Relaxed structures from a DFT study of one Ti atom on free-standing pristine monolayer GaS

They can include metastable forms and reference structures, such as a clean host or a free molecule. Learned potentials proposed many of the starting structures, and made any amorphous part.

A slab (Ga32S32Ti), relaxed in r2SCAN+rVV10:
65
Lattice="14.3082 0 0 -7.1541 12.3913 0 0 0 19" pbc="T T F"
S 12.441 1.159 6.88
S 7.24 10.169 6.881
S 1.807 1.025 7.138
S 5.37 1.016 7.239
S 3.58 4.116 7.239
S 7.15 4.11 7.234
S 10.723 4.137 7.248
S -1.765 7.224 7.236
S 8.96 7.191 7.248
S 8.932 1.002 7.287
S 0.012 4.102 7.312
S 1.815 7.244 7.286
S 5.349 7.208 7.287
S -3.58 10.324 7.311
S 0.043 10.314 7.286
S 3.677 10.366 7.32
Ga 5.664 11.514 8.115
Ga -0.093 1.898 8.198
Ga 10.79 2.03 8.241
Ga 7.168 8.303 8.242
Ga -5.54 11.335 8.198
Ga 3.556 2.035 8.281
Ga 7.146 2.057 8.327
Ga 5.37 5.133 8.327
Ga 8.932 5.139 8.321
Ga -1.79 5.159 8.305
Ga 1.808 5.156 8.316
Ga -3.566 8.234 8.305
Ga 0.008 8.248 8.339
Ga -1.769 11.352 8.316
Ga 3.606 8.305 8.36
Ga 1.857 11.334 8.359
Ti 6.946 12.253 10.257
Ga 3.557 2.036 10.722
Ga 10.782 2.029 10.71
Ga 8.922 5.133 10.75
Ga -1.833 5.19 10.74
Ga 1.83 5.174 10.743
Ga -3.561 8.181 10.74
Ga 7.164 8.296 10.711
Ga -1.742 11.362 10.743
Ga 7.146 2.061 10.763
Ga -0.066 2.296 10.796
Ga 5.373 5.131 10.763
Ga -0.014 8.235 10.781
Ga 3.535 8.211 10.808
Ga -5.183 11.159 10.796
Ga 1.74 11.32 10.808
Ga 4.944 11.097 10.913
S 1.75 0.992 11.769
S 5.347 1.022 11.829
S 8.958 1.028 11.803
S 3.575 4.092 11.829
S 10.721 4.104 11.797
S 5.384 7.217 11.803
S 8.931 7.205 11.798
S 12.525 1.105 11.92
S 7.15 4.11 11.859
S 0.004 4.242 11.861
S -1.797 7.205 11.873
S 1.765 7.184 11.874
S -3.463 10.246 11.861
S -0.035 10.3 11.874
S 7.235 10.267 11.921
S 3.323 10.162 12.12

A slab (Ga32S32Ti), relaxed in r2SCAN+rVV10:
65
Lattice="14.3082 0 0 -7.1541 12.3913 0 0 0 19" pbc="T T F"
S 3.317 10.158 6.869
S 12.52 1.097 7.091
S 7.149 4.108 7.141
S 0.002 4.232 7.146
S -1.796 7.201 7.127
S 1.763 7.178 7.127
S -3.461 10.244 7.141
S -0.035 10.3 7.128
S 7.241 10.262 7.069
S 1.747 0.988 7.239
S 5.345 1.021 7.172
S 8.956 1.028 7.199
S 3.573 4.089 7.171
S 10.721 4.1 7.206
S 5.384 7.215 7.196
S 8.933 7.201 7.202
Ga 4.943 11.08 8.083
Ga 7.143 2.059 8.239
Ga -0.071 2.286 8.216
Ga 5.371 5.129 8.237
Ga -0.014 8.232 8.219
Ga 3.534 8.212 8.187
Ga -5.185 11.155 8.202
Ga 1.742 11.319 8.189
Ga 3.557 2.034 8.281
Ga 10.779 2.027 8.297
Ga 8.922 5.13 8.251
Ga -1.834 5.186 8.262
Ga 1.829 5.169 8.258
Ga -3.559 8.178 8.26
Ga 7.166 8.296 8.285
Ga -1.743 11.361 8.258
Ti 6.942 12.238 8.746
Ga 3.607 8.308 10.636
Ga 1.859 11.335 10.639
Ga 3.555 2.035 10.722
Ga 7.145 2.057 10.674
Ga 5.37 5.133 10.672
Ga 8.931 5.138 10.679
Ga -1.792 5.159 10.697
Ga 1.809 5.156 10.685
Ga -3.566 8.233 10.695
Ga 0.008 8.247 10.661
Ga -1.769 11.352 10.685
Ga -0.096 1.898 10.808
Ga 10.789 2.03 10.766
Ga 7.168 8.304 10.755
Ga -5.541 11.332 10.803
Ga 5.666 11.517 10.893
S 8.929 1.001 11.715
S 0.012 4.102 11.691
S 1.817 7.245 11.712
S 5.349 7.208 11.709
S 8.959 7.19 11.75
S -3.58 10.323 11.688
S 0.044 10.314 11.713
S 3.678 10.367 11.681
S 5.369 1.015 11.763
S 3.58 4.116 11.763
S 7.148 4.11 11.767
S 10.721 4.139 11.756
S -1.764 7.224 11.765
S 1.805 1.023 11.863
S 12.44 1.166 12.131
S 7.243 10.165 12.123

A slab (Ga32S32Ti, net moment 2 μB), relaxed in r2SCAN+rVV10:
65
Lattice="14.3082 0 0 -7.1541 12.3913 0 0 0 19" pbc="T T F"
S 12.517 1.224 7.073
S 3.578 4.144 7.248
S 7.145 4.143 7.248
S 0.018 4.154 7.201
S 10.706 4.152 7.202
S 3.394 10.242 7.165
S 7.326 10.244 7.168
S -3.536 10.308 7.211
S -0.051 10.307 7.211
S 1.812 1.027 7.262
S 5.362 1.025 7.256
S 8.912 1.026 7.262
S -1.793 7.214 7.26
S 1.77 7.208 7.257
S 5.362 7.241 7.255
S 8.953 7.207 7.257
Ti 5.358 11.37 7.805
Ga -0.003 2.075 8.29
Ga 3.591 2.084 8.325
Ga 7.133 2.083 8.324
Ga 10.725 2.073 8.29
Ga -1.792 5.129 8.292
Ga 1.772 5.149 8.326
Ga 8.952 5.149 8.326
Ga 5.362 5.17 8.328
Ga 3.552 8.226 8.335
Ga 7.172 8.225 8.335
Ga -3.571 8.264 8.322
Ga -0.014 8.264 8.322
Ga -1.793 11.341 8.319
Ga -5.281 11.367 8.346
Ga 1.696 11.365 8.345
Ga 4.153 11.632 10.062
Ga 6.585 11.629 10.051
Ga 0 2.032 10.72
Ga 10.723 2.034 10.721
Ga -1.792 5.097 10.737
Ga 3.6 2.095 10.761
Ga 7.124 2.094 10.76
Ga 1.77 5.135 10.765
Ga 8.953 5.135 10.764
Ga 5.362 5.202 10.769
Ga -3.561 8.233 10.768
Ga -0.023 8.233 10.768
Ga 3.535 8.273 10.77
Ga 7.19 8.272 10.769
Ga -5.152 11.33 10.817
Ga -1.792 11.343 10.767
Ga 1.571 11.329 10.814
S 12.515 0.895 11.708
S 1.831 1.041 11.819
S 5.362 1.029 11.835
S 8.893 1.041 11.817
S -0.009 4.081 11.836
S 10.732 4.083 11.837
S 3.585 4.153 11.843
S 7.139 4.153 11.842
S -1.792 7.159 11.818
S 1.765 7.2 11.836
S 8.959 7.199 11.836
S 5.362 7.283 11.825
S 3.425 10.329 11.825
S 7.298 10.329 11.822
S -3.473 10.264 11.927
S -0.11 10.265 11.926
